Relaxed structures from a DFT study of interstitial N at the coincidence interface of Al3Sc(111) with N-terminated WC-type TaN(0001)

They can include metastable forms and reference structures, such as a clean host or a free molecule. Learned potentials proposed many of the starting structures, and made any amorphous part.

A slab (Al54N49Sc18Ta36), relaxed in r2SCAN with the first 36 atoms held:
157
Lattice="8.6688 5.0049 0 -8.6688 5.0049 0 0 0 34.59" pbc="T T F"
Ta 0 1.662 13.432
Ta -7.229 4.173 13.432
Ta -4.33 4.173 13.432
Ta -1.45 4.173 13.432
Ta 1.45 4.173 13.432
Ta 4.33 4.173 13.432
Ta 7.229 4.173 13.432
Ta -5.779 6.672 13.426
Ta -2.89 6.667 13.432
Ta 0 6.672 13.426
Ta 2.89 6.667 13.432
Ta 5.779 6.672 13.426
N -5.779 3.336 14.796
N 0 3.336 14.796
N 5.779 3.336 14.796
N -1.489 0.859 14.867
N 1.489 0.859 14.867
N -2.89 3.285 14.867
N 2.89 3.285 14.867
N -4.378 5.864 14.867
N -1.401 5.864 14.867
N 1.401 5.864 14.867
N 4.379 5.864 14.867
N 0 8.29 14.867
Al -4.363 2.518 16.003
Al -1.417 2.518 16.003
Al 1.417 2.518 16.003
Al 4.362 2.518 16.003
Al -5.779 4.972 16.003
Al 0 4.972 16.003
Al 5.779 4.972 16.003
Al -1.473 7.523 16.003
Al 1.473 7.523 16.003
Sc 0 -0.001 16.244
Sc -2.89 5.004 16.244
Sc 2.89 5.004 16.244
N -1.449 0.842 6.499
N 1.442 0.842 6.499
N -5.783 3.344 6.499
N -2.893 3.344 6.499
N -0.003 3.344 6.499
N 2.886 3.344 6.499
N 5.776 3.344 6.499
N -4.338 5.847 6.499
N -1.448 5.847 6.499
N 1.441 5.847 6.499
N 4.331 5.847 6.499
N -0.003 8.349 6.499
Ta -2.889 1.667 7.559
Ta 0.001 1.667 7.557
Ta -7.223 4.169 7.557
Ta -4.333 4.169 7.557
Ta -1.444 4.169 7.557
Ta 1.446 4.169 7.557
Ta 4.335 4.169 7.557
Ta -5.778 6.672 7.559
Ta -2.889 6.671 7.557
Ta 0.001 6.672 7.559
Ta 2.891 6.671 7.557
Ta -1.444 9.174 7.557
N -2.889 3.334 9.134
N 0.001 3.334 9.134
N 2.891 3.334 9.134
N -7.223 5.837 9.134
N -4.333 5.837 9.134
N -1.444 5.837 9.134
N 1.446 5.837 9.134
N 4.335 5.837 9.134
N 7.225 5.837 9.134
N -2.888 8.339 9.134
N 0.001 8.339 9.134
N 2.891 8.339 9.134
Ta -2.89 1.667 10.534
Ta 0 1.668 10.534
Ta 2.89 1.667 10.534
Ta -7.224 4.17 10.534
Ta -4.334 4.17 10.534
Ta -1.445 4.17 10.534
Ta 1.445 4.17 10.534
Ta 4.335 4.17 10.534
Ta 7.224 4.17 10.534
Ta -2.889 6.673 10.534
Ta 0 6.672 10.534
Ta 2.89 6.673 10.534
N -1.442 0.832 11.995
N -5.779 3.336 11.99
N -2.889 3.338 11.995
N 0 3.336 11.99
N 2.89 3.338 11.995
N 5.779 3.336 11.99
N -7.226 5.837 11.995
N -4.332 5.837 11.995
N -1.447 5.837 11.995
N 1.448 5.837 11.995
N 4.332 5.837 11.995
N 0 8.343 11.995
Sc 0.003 3.334 18.416
Sc -2.891 8.338 18.416
Sc 2.89 8.34 18.414
Al 1.469 0.847 18.526
Al -2.888 3.303 18.526
Al 2.889 3.306 18.527
Al -4.356 5.851 18.529
Al -1.417 5.852 18.527
Al 1.421 5.854 18.53
Al 4.36 5.855 18.528
Al 7.198 5.852 18.529
Al -0.002 8.308 18.526
Sc -2.888 1.668 20.873
Al 0 1.673 20.857
Al -4.338 4.165 20.861
Al -1.436 4.166 20.86
Al 1.441 4.165 20.862
Al 4.337 4.166 20.86
Al 7.213 4.166 20.86
Sc -5.78 6.67 20.862
Al -2.89 6.678 20.858
Sc -0.002 6.673 20.873
Al 2.89 6.687 20.864
Al 1.446 9.17 20.859
Al -4.338 2.513 23.234
Al -1.433 2.507 23.236
Al 1.439 2.506 23.22
Al 4.34 2.506 23.222
Al -5.781 5.006 23.233
Sc -2.885 5.004 23.232
Al 0.006 5.002 23.24
Sc 2.888 5.018 23.234
Al 5.771 5.003 23.24
Sc 8.661 5.004 23.232
Al -1.458 7.511 23.237
Al 1.446 7.519 23.234
Al 2.887 3.319 25.542
Al 1.415 0.822 25.637
Sc 0.022 3.332 25.594
Sc 5.751 3.333 25.593
Sc -5.782 3.356 25.567
Al -2.88 3.384 25.633
Al -4.311 5.828 25.635
Al -1.447 5.823 25.623
Al 7.22 5.822 25.622
Al -0.016 8.389 25.632
Al 1.478 5.836 25.651
Al 4.293 5.835 25.651
Sc -2.901 1.71 27.91
Sc 0.003 6.716 27.91
Al -0.077 1.557 27.991
Sc 2.885 1.741 28.013
Al -2.821 6.564 27.991
Al -4.269 4.201 28.103
Al -1.416 4.192 28.109
Al 7.186 4.19 28.113
Al 2.885 6.814 28.14
Al 1.373 9.205 28.098
Al 1.408 4.362 28.241
Al 4.363 4.36 28.239
N 2.885 3.501 28.87

A slab (Al54N49Sc18Ta36), relaxed in r2SCAN with the first 36 atoms held:
157
Lattice="8.6688 5.0049 0 -8.6688 5.0049 0 0 0 34.59" pbc="T T F"
Ta 0 1.662 13.432
Ta -7.229 4.173 13.432
Ta -4.33 4.173 13.432
Ta -1.45 4.173 13.432
Ta 1.45 4.173 13.432
Ta 4.33 4.173 13.432
Ta 7.229 4.173 13.432
Ta -5.779 6.672 13.426
Ta -2.89 6.667 13.432
Ta 0 6.672 13.426
Ta 2.89 6.667 13.432
Ta 5.779 6.672 13.426
N -5.779 3.336 14.796
N 0 3.336 14.796
N 5.779 3.336 14.796
N -1.489 0.859 14.867
N 1.489 0.859 14.867
N -2.89 3.285 14.867
N 2.89 3.285 14.867
N -4.378 5.864 14.867
N -1.401 5.864 14.867
N 1.401 5.864 14.867
N 4.379 5.864 14.867
N 0 8.29 14.867
Al -4.363 2.518 16.003
Al -1.417 2.518 16.003
Al 1.417 2.518 16.003
Al 4.362 2.518 16.003
Al -5.779 4.972 16.003
Al 0 4.972 16.003
Al 5.779 4.972 16.003
Al -1.473 7.523 16.003
Al 1.473 7.523 16.003
Sc 0 -0.001 16.244
Sc -2.89 5.004 16.244
Sc 2.89 5.004 16.244
N -1.448 0.842 6.5
N 1.442 0.842 6.5
N -5.783 3.344 6.499
N -2.893 3.344 6.499
N -0.004 3.344 6.499
N 2.886 3.344 6.499
N 5.776 3.344 6.499
N -4.338 5.847 6.5
N -1.448 5.847 6.5
N 1.441 5.847 6.5
N 4.331 5.847 6.5
N -0.004 8.349 6.5
Ta -2.889 1.667 7.559
Ta 0.001 1.667 7.557
Ta -7.223 4.169 7.557
Ta -4.333 4.169 7.557
Ta -1.444 4.169 7.557
Ta 1.446 4.169 7.557
Ta 4.335 4.169 7.557
Ta -5.778 6.672 7.559
Ta -2.889 6.672 7.557
Ta 0.001 6.672 7.559
Ta 2.891 6.671 7.557
Ta -1.444 9.174 7.557
N -2.889 3.334 9.134
N 0.001 3.334 9.134
N 2.891 3.334 9.134
N -7.223 5.837 9.134
N -4.333 5.837 9.134
N -1.444 5.837 9.134
N 1.446 5.837 9.135
N 4.335 5.837 9.134
N 7.225 5.837 9.134
N -2.888 8.339 9.134
N 0.001 8.339 9.134
N 2.891 8.339 9.134
Ta -2.89 1.667 10.534
Ta 0 1.668 10.534
Ta 2.89 1.667 10.534
Ta -7.224 4.17 10.534
Ta -4.334 4.17 10.534
Ta -1.445 4.17 10.534
Ta 1.445 4.17 10.534
Ta 4.335 4.17 10.534
Ta 7.224 4.17 10.534
Ta -2.889 6.673 10.534
Ta 0 6.672 10.535
Ta 2.89 6.673 10.534
N -1.442 0.832 11.995
N -5.779 3.336 11.99
N -2.889 3.338 11.995
N 0 3.336 11.991
N 2.89 3.338 11.995
N 5.779 3.336 11.99
N -7.226 5.837 11.995
N -4.332 5.837 11.995
N -1.447 5.837 11.995
N 1.448 5.837 11.995
N 4.332 5.837 11.995
N 0 8.343 11.995
Sc -5.778 3.336 18.413
Sc 0.001 3.336 18.423
Sc -2.889 8.341 18.411
Al -1.47 0.851 18.527
Al 1.471 0.852 18.525
Al -2.889 3.305 18.525
Al 2.889 3.305 18.525
Al -4.355 5.853 18.531
Al -1.418 5.855 18.526
Al 1.42 5.854 18.527
Al 4.358 5.855 18.528
Al 0 8.31 18.526
Sc -2.89 1.671 20.866
Al -0.001 1.679 20.868
Sc 2.888 1.67 20.866
Al -7.219 4.17 20.859
Al -4.341 4.169 20.859
Al -1.439 4.168 20.865
Al 1.436 4.167 20.867
Al 4.338 4.169 20.858
Al 7.217 4.17 20.859
Al -2.889 6.681 20.859
Sc 0 6.673 20.867
Al 2.888 6.682 20.861
Sc -0.002 0.003 23.238
Al -1.436 2.513 23.239
Al 1.433 2.511 23.239
Al -5.776 5.001 23.228
Sc -2.891 5.009 23.238
Al -0.002 4.997 23.241
Sc 2.887 5.009 23.238
Al 5.773 5.003 23.229
Al -4.329 7.509 23.228
Al -1.447 7.514 23.228
Al 1.445 7.516 23.227
Al 4.327 7.509 23.227
Sc -5.781 3.343 25.567
Al -2.908 3.349 25.629
Al 2.902 3.349 25.623
Sc 5.776 3.341 25.569
Al -7.223 5.829 25.619
Al -4.287 5.813 25.638
Al 4.278 5.811 25.642
Al 7.215 5.829 25.622
Al -1.46 5.853 25.631
Al 1.452 5.857 25.626
Al -0.002 8.415 25.646
Sc 0 3.339 25.68
Al -0.008 1.454 27.95
Sc 5.721 6.647 27.92
Sc -5.732 6.651 27.916
Sc -0.005 6.742 27.925
Al -1.622 4.276 27.968
Al 1.627 4.287 27.959
N 0.009 3.332 28.117
Al -7.22 4.173 28.131
Al -4.34 4.171 28.124
Al 4.338 4.172 28.127
Al 7.208 4.169 28.14
Al -2.89 6.686 28.13
Al 2.884 6.69 28.13

A slab (Al54N49Sc18Ta36), relaxed in r2SCAN with the first 36 atoms held:
157
Lattice="8.6688 5.0049 0 -8.6688 5.0049 0 0 0 34.59" pbc="T T F"
Ta 0 1.662 13.432
Ta -7.229 4.173 13.432
Ta -4.33 4.173 13.432
Ta -1.45 4.173 13.432
Ta 1.45 4.173 13.432
Ta 4.33 4.173 13.432
Ta 7.229 4.173 13.432
Ta -5.779 6.672 13.426
Ta -2.89 6.667 13.432
Ta 0 6.672 13.426
Ta 2.89 6.667 13.432
Ta 5.779 6.672 13.426
N -5.779 3.336 14.796
N 0 3.336 14.796
N 5.779 3.336 14.796
N -1.489 0.859 14.867
N 1.489 0.859 14.867
N -2.89 3.285 14.867
N 2.89 3.285 14.867
N -4.378 5.864 14.867
N -1.401 5.864 14.867
N 1.401 5.864 14.867
N 4.379 5.864 14.867
N 0 8.29 14.867
Al -4.363 2.518 16.003
Al -1.417 2.518 16.003
Al 1.417 2.518 16.003
Al 4.362 2.518 16.003
Al -5.779 4.972 16.003
Al 0 4.972 16.003
Al 5.779 4.972 16.003
Al -1.473 7.523 16.003
Al 1.473 7.523 16.003
Sc 0 -0.001 16.244
Sc -2.89 5.004 16.244
Sc 2.89 5.004 16.244
N -1.449 0.842 6.5
N 1.442 0.842 6.499
N -5.783 3.344 6.499
N -2.893 3.344 6.499
N -0.003 3.344 6.499
N 2.886 3.344 6.499
N 5.776 3.344 6.499
N -4.338 5.847 6.499
N -1.448 5.847 6.499
N 1.441 5.847 6.5
N 4.331 5.847 6.499
N -0.004 8.349 6.499
Ta 0.001 1.667 7.557
Ta -4.333 4.169 7.557
Ta -1.444 4.169 7.557
Ta 1.446 4.169 7.557
Ta 4.335 4.169 7.557
Ta -5.778 6.672 7.559
Ta -2.889 6.671 7.557
Ta 0.001 6.672 7.559
Ta 2.891 6.671 7.557
Ta 5.78 6.672 7.559
Ta -1.444 9.174 7.557
Ta 1.446 9.174 7.557
N -2.889 3.334 9.135
N 0.001 3.334 9.134
N 2.891 3.334 9.135
N -7.223 5.837 9.135
N -4.333 5.837 9.135
N -1.444 5.837 9.135
N 1.446 5.837 9.135
N 4.335 5.837 9.135
N 7.225 5.837 9.135
N -2.889 8.339 9.134
N 0.001 8.339 9.135
N 2.891 8.339 9.134
Ta -2.89 1.667 10.534
Ta 0 1.668 10.534
Ta 2.89 1.667 10.534
Ta -7.224 4.17 10.534
Ta -4.334 4.17 10.534
Ta -1.445 4.17 10.534
Ta 1.445 4.17 10.534
Ta 4.335 4.17 10.534
Ta 7.224 4.17 10.534
Ta -2.889 6.673 10.534
Ta 0 6.672 10.535
Ta 2.89 6.673 10.534
N -1.442 0.832 11.996
N -5.779 3.336 11.99
N -2.889 3.338 11.996
N 0 3.336 11.991
N 2.89 3.338 11.996
N -7.226 5.837 11.996
N -4.332 5.837 11.995
N -1.447 5.837 11.996
N 1.448 5.837 11.996
N 4.332 5.837 11.995
N -2.889 8.341 11.99
N 0 8.343 11.996
Sc 0 3.337 18.418
Sc -2.889 8.341 18.416
Sc 2.889 8.34 18.416
Al -1.47 0.851 18.527
Al 1.47 0.852 18.525
Al -2.891 3.305 18.525
Al 2.889 3.305 18.525
Al -4.359 5.854 18.529
Al -1.421 5.855 18.528
Al 1.421 5.854 18.528
Al 4.359 5.856 18.527
Al -0.002 8.312 18.525
Sc -2.889 1.67 20.869
Al -0.002 1.682 20.861
Sc 2.885 1.67 20.868
Al -7.222 4.172 20.859
Al -4.34 4.169 20.858
Al -1.439 4.17 20.864
Al 1.434 4.169 20.865
Al 4.336 4.168 20.858
Al 7.218 4.171 20.859
Al -2.891 6.682 20.861
Sc -0.002 6.677 20.869
Al 2.889 6.683 20.862
Sc -0.004 0.004 23.223
Al -4.336 2.506 23.231
Al -1.438 2.511 23.24
Al 1.433 2.512 23.24
Al 4.33 2.507 23.23
Al -5.783 5 23.229
Sc -2.892 5.011 23.229
Al -0.003 5.002 23.243
Sc 2.884 5.012 23.228
Al 5.776 5 23.229
Al -1.445 7.507 23.248
Al 1.439 7.508 23.247
Sc -0.007 3.33 25.631
Sc -5.747 3.36 25.568
Al -2.87 3.378 25.618
Al 2.858 3.379 25.616
Sc 5.736 3.36 25.567
Al -7.259 5.809 25.616
Al -4.313 5.84 25.604
Al -1.468 5.845 25.643
Al 1.458 5.844 25.643
Al 4.301 5.84 25.606
Al 7.246 5.809 25.616
Al -0.006 8.364 25.655
Sc -5.795 6.648 27.878
Sc 5.783 6.65 27.881
Al -0.004 1.521 28.045
Sc -0.006 6.583 28.038
Al -2.956 6.712 28.018
Al 2.944 6.71 28.02
Al -4.276 4.184 28.095
Al 4.26 4.187 28.089
Al -1.451 9.16 28.102
Al 1.436 9.162 28.098
Al -1.533 4.057 28.31
Al 1.517 4.053 28.314
N -0.008 4.823 28.938

A slab (Al54N49Sc18Ta36), relaxed in r2SCAN with the first 36 atoms held:
157
Lattice="8.6688 5.0049 0 -8.6688 5.0049 0 0 0 34.59" pbc="T T F"
Ta 0 1.662 13.432
Ta -7.229 4.173 13.432
Ta -4.33 4.173 13.432
Ta -1.45 4.173 13.432
Ta 1.45 4.173 13.432
Ta 4.33 4.173 13.432
Ta 7.229 4.173 13.432
Ta -5.779 6.672 13.426
Ta -2.89 6.667 13.432
Ta 0 6.672 13.426
Ta 2.89 6.667 13.432
Ta 5.779 6.672 13.426
N -5.779 3.336 14.796
N 0 3.336 14.796
N 5.779 3.336 14.796
N -1.489 0.859 14.867
N 1.489 0.859 14.867
N -2.89 3.285 14.867
N 2.89 3.285 14.867
N -4.378 5.864 14.867
N -1.401 5.864 14.867
N 1.401 5.864 14.867
N 4.379 5.864 14.867
N 0 8.29 14.867
Al -4.363 2.518 16.003
Al -1.417 2.518 16.003
Al 1.417 2.518 16.003
Al 4.362 2.518 16.003
Al -5.779 4.972 16.003
Al 0 4.972 16.003
Al 5.779 4.972 16.003
Al -1.473 7.523 16.003
Al 1.473 7.523 16.003
Sc 0 -0.001 16.244
Sc -2.89 5.004 16.244
Sc 2.89 5.004 16.244
N 0.029 8.371 3.458
N 0.007 8.376 4.549
N -2.895 3.344 6.496
N -0.002 3.319 6.489
N 2.888 3.346 6.495
N -5.817 3.372 6.497
N 5.813 3.371 6.498
N -7.214 5.801 6.499
N 7.21 5.8 6.5
N -4.316 5.859 6.488
N -1.402 5.856 6.497
N 1.399 5.859 6.497
N 4.309 5.858 6.487
Ta -0.001 1.632 7.511
Ta 4.347 4.179 7.55
Ta -2.856 6.691 7.509
Ta 2.857 6.693 7.507
Ta -7.218 4.18 7.636
Ta -4.346 4.179 7.551
Ta -1.435 4.172 7.552
Ta 1.434 4.174 7.552
Ta 7.22 4.176 7.637
Ta -5.776 6.664 7.552
Ta -0.001 6.66 7.636
Ta 5.777 6.661 7.552
N -5.781 3.347 9.139
N -2.888 3.335 9.12
N 0.001 3.334 9.126
N 2.89 3.335 9.12
N 5.783 3.347 9.139
N -7.215 5.828 9.14
N -4.334 5.838 9.126
N -1.433 5.834 9.14
N 1.434 5.833 9.139
N 4.336 5.837 9.125
N 7.216 5.828 9.14
N 0.001 8.34 9.146
Ta 0 1.667 10.528
Ta -4.333 4.172 10.53
Ta -1.444 4.168 10.531
Ta 1.444 4.168 10.53
Ta 4.333 4.171 10.53
Ta -5.777 6.673 10.531
Ta -2.89 6.673 10.528
Ta 0 6.674 10.547
Ta 2.89 6.673 10.527
Ta 5.777 6.673 10.531
Ta -1.444 9.174 10.547
Ta 1.444 9.174 10.546
N -1.442 0.834 11.995
N 1.443 0.834 11.995
N -2.89 3.338 11.995
N 0 3.335 11.987
N 2.89 3.338 11.995
N -4.331 5.837 11.992
N -1.449 5.836 11.995
N 1.45 5.836 11.995
N 4.332 5.837 11.992
N -2.892 8.339 11.99
N 0 8.343 12.004
N 2.892 8.339 11.99
Sc 0 3.335 18.416
Sc -2.889 8.34 18.416
Sc 2.89 8.34 18.416
Al -1.468 0.848 18.531
Al 1.47 0.849 18.529
Al -2.89 3.303 18.525
Al 2.889 3.303 18.525
Al -4.358 5.853 18.531
Al -1.42 5.854 18.529
Al 1.421 5.853 18.531
Al 4.359 5.854 18.529
Al -0.001 8.308 18.525
Sc -2.891 1.669 20.868
Al -0.001 1.678 20.866
Sc 2.889 1.669 20.868
Al -7.22 4.168 20.864
Al -4.342 4.167 20.865
Al -1.441 4.168 20.864
Al 1.437 4.167 20.865
Al 4.339 4.168 20.864
Al 7.216 4.167 20.865
Al -2.89 6.683 20.866
Sc -0.001 6.674 20.868
Al 2.889 6.683 20.866
Sc -0.003 0.004 23.24
Al -4.341 2.507 23.234
Al -1.442 2.508 23.234
Al 1.439 2.507 23.234
Al 4.337 2.508 23.234
Al -5.782 5.004 23.237
Sc -2.893 5.009 23.24
Al -0.002 5.004 23.237
Sc 2.887 5.009 23.24
Al 5.777 5.004 23.237
Al -1.451 7.512 23.234
Al 1.447 7.513 23.234
Al -1.424 0.825 25.641
Al 1.414 0.825 25.641
Sc -5.784 3.342 25.572
Sc -0.005 3.342 25.572
Sc 5.774 3.342 25.572
Al -2.894 3.374 25.636
Al 2.885 3.374 25.636
Al -4.313 5.83 25.641
Al -1.475 5.83 25.641
Al 1.466 5.83 25.641
Al 4.304 5.83 25.641
Al -0.004 8.379 25.636
Sc -2.896 1.68 27.923
Sc 2.884 1.68 27.923
Sc -0.006 6.685 27.923
Al -0.006 1.651 28.09
Al -7.255 4.197 28.085
Al -4.316 4.196 28.091
Al -1.476 4.197 28.085
Al 1.463 4.196 28.091
Al 4.303 4.197 28.085
Al 7.243 4.196 28.091
Al -2.895 6.656 28.09
Al 2.884 6.656 28.09

A slab (Al54N49Sc18Ta36), relaxed in r2SCAN with the first 36 atoms held:
157
Lattice="8.6688 5.0049 0 -8.6688 5.0049 0 0 0 34.59" pbc="T T F"
Ta 0 1.662 13.432
Ta -7.229 4.173 13.432
Ta -4.33 4.173 13.432
Ta -1.45 4.173 13.432
Ta 1.45 4.173 13.432
Ta 4.33 4.173 13.432
Ta 7.229 4.173 13.432
Ta -5.779 6.672 13.426
Ta -2.89 6.667 13.432
Ta 0 6.672 13.426
Ta 2.89 6.667 13.432
Ta 5.779 6.672 13.426
N -5.779 3.336 14.796
N 0 3.336 14.796
N 5.779 3.336 14.796
N -1.489 0.859 14.867
N 1.489 0.859 14.867
N -2.89 3.285 14.867
N 2.89 3.285 14.867
N -4.378 5.864 14.867
N -1.401 5.864 14.867
N 1.401 5.864 14.867
N 4.379 5.864 14.867
N 0 8.29 14.867
Al -4.363 2.518 16.003
Al -1.417 2.518 16.003
Al 1.417 2.518 16.003
Al 4.362 2.518 16.003
Al -5.779 4.972 16.003
Al 0 4.972 16.003
Al 5.779 4.972 16.003
Al -1.473 7.523 16.003
Al 1.473 7.523 16.003
Sc 0 -0.001 16.244
Sc -2.89 5.004 16.244
Sc 2.89 5.004 16.244
N -1.448 0.842 6.5
N 1.442 0.842 6.5
N -5.783 3.344 6.499
N -2.893 3.344 6.499
N -0.004 3.344 6.499
N 2.886 3.344 6.5
N 5.776 3.344 6.499
N -4.338 5.847 6.5
N -1.448 5.847 6.5
N 1.441 5.847 6.5
N 4.331 5.847 6.499
N -0.004 8.349 6.5
Ta -2.889 1.667 7.559
Ta 0.001 1.667 7.557
Ta -4.333 4.169 7.557
Ta -1.444 4.169 7.557
Ta 1.446 4.169 7.557
Ta 4.335 4.169 7.557
Ta -5.778 6.672 7.559
Ta -2.889 6.672 7.557
Ta 0.001 6.672 7.559
Ta 2.891 6.672 7.557
Ta -1.444 9.174 7.557
Ta 1.446 9.174 7.557
N -2.889 3.334 9.134
N 0.001 3.334 9.134
N 2.891 3.334 9.134
N -7.223 5.837 9.134
N -4.333 5.837 9.134
N -1.444 5.837 9.134
N 1.446 5.837 9.134
N 4.335 5.837 9.134
N 7.225 5.837 9.134
N -2.889 8.339 9.134
N 0.001 8.339 9.134
N 2.891 8.339 9.134
Ta -2.89 1.668 10.534
Ta 0 1.668 10.534
Ta 2.89 1.668 10.534
Ta -7.224 4.17 10.534
Ta -4.334 4.17 10.534
Ta -1.445 4.17 10.534
Ta 1.445 4.17 10.534
Ta 4.335 4.17 10.534
Ta 7.224 4.17 10.534
Ta -2.889 6.673 10.534
Ta 0 6.672 10.535
Ta 2.89 6.673 10.534
N -1.442 0.832 11.995
N -5.779 3.336 11.99
N -2.889 3.338 11.995
N 0 3.336 11.99
N 2.89 3.338 11.995
N -7.226 5.837 11.995
N -4.332 5.837 11.995
N -1.447 5.837 11.995
N 1.448 5.837 11.995
N 4.332 5.837 11.995
N -2.889 8.341 11.99
N 0 8.343 11.995
Sc 0.001 3.331 18.415
Sc -2.89 8.336 18.416
Sc 2.89 8.337 18.415
Al -2.89 3.302 18.528
Al 2.889 3.298 18.521
Al -4.355 5.846 18.535
Al -1.424 5.847 18.533
Al 7.203 5.849 18.533
Al -7.198 5.85 18.526
Al 1.419 5.85 18.527
Al 4.357 5.851 18.531
Al -0.001 8.304 18.522
Al -0.002 1.675 20.863
Al -4.334 4.167 20.871
Al -1.446 4.167 20.871
Al 1.437 4.164 20.855
Al 4.34 4.16 20.859
Sc -5.779 6.671 20.865
Al -2.89 6.673 20.882
Sc -0.002 6.671 20.865
Al 2.891 6.68 20.861
Sc 5.778 6.667 20.87
Al -1.452 9.165 20.861
Al 1.448 9.17 20.854
Al -1.436 2.499 23.227
Al 1.443 2.502 23.214
Al -5.777 4.999 23.223
Al -0.006 4.998 23.223
Sc 2.89 5.005 23.234
Al 5.778 4.994 23.234
Sc 8.664 5.004 23.235
Al -4.323 7.511 23.233
Al -1.459 7.51 23.233
Al 1.443 7.507 23.215
Al 4.324 7.504 23.226
Sc -2.892 4.979 23.307
Sc 0.02 3.338 25.537
Sc 2.863 8.343 25.537
Al -1.425 0.848 25.635
Al 1.426 0.825 25.612
Al 2.882 3.388 25.621
Sc 5.776 3.363 25.594
Al 1.457 5.83 25.61
Al -4.352 5.864 25.628
Al -1.434 5.864 25.627
Al 4.307 5.853 25.636
Al 0.001 8.392 25.621
Al -2.892 3.393 25.846
Sc 2.866 1.727 27.905
N -2.891 3.557 27.901
Sc 0.014 6.732 27.903
Al 0.052 1.568 28.008
Al 2.83 6.574 28.006
Sc 5.774 6.586 28.012
Al -7.214 4.195 28.076
Al 1.426 4.198 28.079
Al 4.219 4.166 28.095
Al -4.495 4.408 28.091
Al -1.289 4.412 28.089
Al -1.339 9.17 28.097
Al -2.892 6.801 28.174

A slab (Al54N49Sc18Ta36), relaxed in r2SCAN with the first 36 atoms held:
157
Lattice="8.6688 5.0049 0 -8.6688 5.0049 0 0 0 34.59" pbc="T T F"
Ta 0 1.662 13.432
Ta -7.229 4.173 13.432
Ta -4.33 4.173 13.432
Ta -1.45 4.173 13.432
Ta 1.45 4.173 13.432
Ta 4.33 4.173 13.432
Ta 7.229 4.173 13.432
Ta -5.779 6.672 13.426
Ta -2.89 6.667 13.432
Ta 0 6.672 13.426
Ta 2.89 6.667 13.432
Ta 5.779 6.672 13.426
N -5.779 3.336 14.796
N 0 3.336 14.796
N 5.779 3.336 14.796
N -1.489 0.859 14.867
N 1.489 0.859 14.867
N -2.89 3.285 14.867
N 2.89 3.285 14.867
N -4.378 5.864 14.867
N -1.401 5.864 14.867
N 1.401 5.864 14.867
N 4.379 5.864 14.867
N 0 8.29 14.867
Al -4.363 2.518 16.003
Al -1.417 2.518 16.003
Al 1.417 2.518 16.003
Al 4.362 2.518 16.003
Al -5.779 4.972 16.003
Al 0 4.972 16.003
Al 5.779 4.972 16.003
Al -1.473 7.523 16.003
Al 1.473 7.523 16.003
Sc 0 -0.001 16.244
Sc -2.89 5.004 16.244
Sc 2.89 5.004 16.244
N 1.552 0.932 3.454
N 1.469 0.886 4.542
N -1.412 0.869 6.499
N -0.014 3.297 6.499
N 2.899 3.298 6.499
N -2.915 3.355 6.487
N 5.797 3.356 6.487
N -1.45 5.846 6.496
N 1.443 5.82 6.489
N 4.333 5.848 6.496
N -4.373 5.875 6.498
N 0.042 8.358 6.497
N 2.844 8.361 6.497
Ta 1.444 4.134 7.512
Ta -4.367 4.19 7.507
Ta -1.412 9.193 7.509
Ta -2.878 1.676 7.551
Ta -0.005 1.673 7.637
Ta 2.895 1.676 7.637
Ta -1.447 4.158 7.551
Ta 4.337 4.161 7.551
Ta -2.9 6.681 7.55
Ta 0.01 6.675 7.553
Ta 2.879 6.676 7.552
Ta 1.444 9.162 7.635
N -1.441 0.845 9.139
N -2.888 3.335 9.125
N -0.008 3.326 9.14
N 2.899 3.326 9.14
N -7.224 5.837 9.147
N -4.336 5.849 9.139
N -1.444 5.837 9.12
N 1.445 5.836 9.126
N 4.335 5.837 9.12
N -2.889 8.34 9.125
N 0.012 8.336 9.14
N 2.879 8.336 9.139
Ta -2.891 1.669 10.53
Ta 0.001 1.667 10.547
Ta -7.224 4.171 10.546
Ta -4.334 4.17 10.527
Ta -1.447 4.171 10.53
Ta 1.445 4.17 10.529
Ta 4.337 4.171 10.53
Ta 7.224 4.17 10.528
Ta -5.78 6.671 10.547
Ta -2.888 6.674 10.53
Ta 0 6.67 10.531
Ta 2.889 6.67 10.53
N -5.777 3.335 11.99
N -2.89 3.338 11.992
N 0 3.338 11.99
N 2.89 3.34 11.995
N -7.226 5.837 12.004
N -4.33 5.835 11.995
N -1.447 5.837 11.995
N 1.448 5.836 11.993
N 4.332 5.837 11.995
N 7.225 5.835 11.995
N -2.889 8.341 11.987
N -0.002 8.342 11.995
Sc 0 3.335 18.416
Sc -2.889 8.34 18.416
Sc 2.89 8.34 18.416
Al -1.468 0.848 18.531
Al 1.47 0.849 18.529
Al -2.89 3.303 18.525
Al 2.889 3.303 18.525
Al -4.358 5.853 18.531
Al -1.42 5.854 18.529
Al 1.421 5.853 18.531
Al 4.359 5.854 18.529
Al -0.001 8.308 18.525
Sc -2.891 1.669 20.869
Al -0.001 1.678 20.866
Sc 2.889 1.669 20.868
Al -7.22 4.168 20.864
Al -4.342 4.167 20.865
Al -1.441 4.168 20.864
Al 1.437 4.167 20.865
Al 4.339 4.168 20.864
Al 7.216 4.167 20.865
Al -2.89 6.683 20.866
Sc -0.001 6.674 20.868
Al 2.889 6.683 20.866
Sc -0.003 0.004 23.24
Al -4.34 2.507 23.234
Al -1.442 2.508 23.234
Al 1.439 2.507 23.234
Al 4.337 2.508 23.234
Al -5.782 5.004 23.237
Sc -2.893 5.009 23.24
Al -0.002 5.004 23.237
Sc 2.887 5.009 23.24
Al 5.777 5.004 23.237
Al -1.451 7.512 23.234
Al 1.447 7.513 23.234
Al -1.424 0.825 25.641
Al 1.414 0.825 25.641
Sc -5.784 3.342 25.572
Sc -0.005 3.342 25.572
Sc 5.774 3.342 25.572
Al -2.894 3.374 25.636
Al 2.885 3.374 25.636
Al -4.313 5.83 25.641
Al -1.475 5.83 25.641
Al 1.466 5.83 25.641
Al 4.304 5.83 25.641
Al -0.004 8.379 25.636
Sc -2.896 1.68 27.923
Sc 2.884 1.68 27.923
Sc -0.006 6.685 27.923
Al -0.005 1.651 28.09
Al -7.256 4.197 28.085
Al -4.316 4.196 28.091
Al -1.476 4.197 28.085
Al 1.463 4.196 28.091
Al 4.303 4.197 28.085
Al 7.243 4.196 28.091
Al -2.895 6.656 28.09
Al 2.884 6.656 28.09
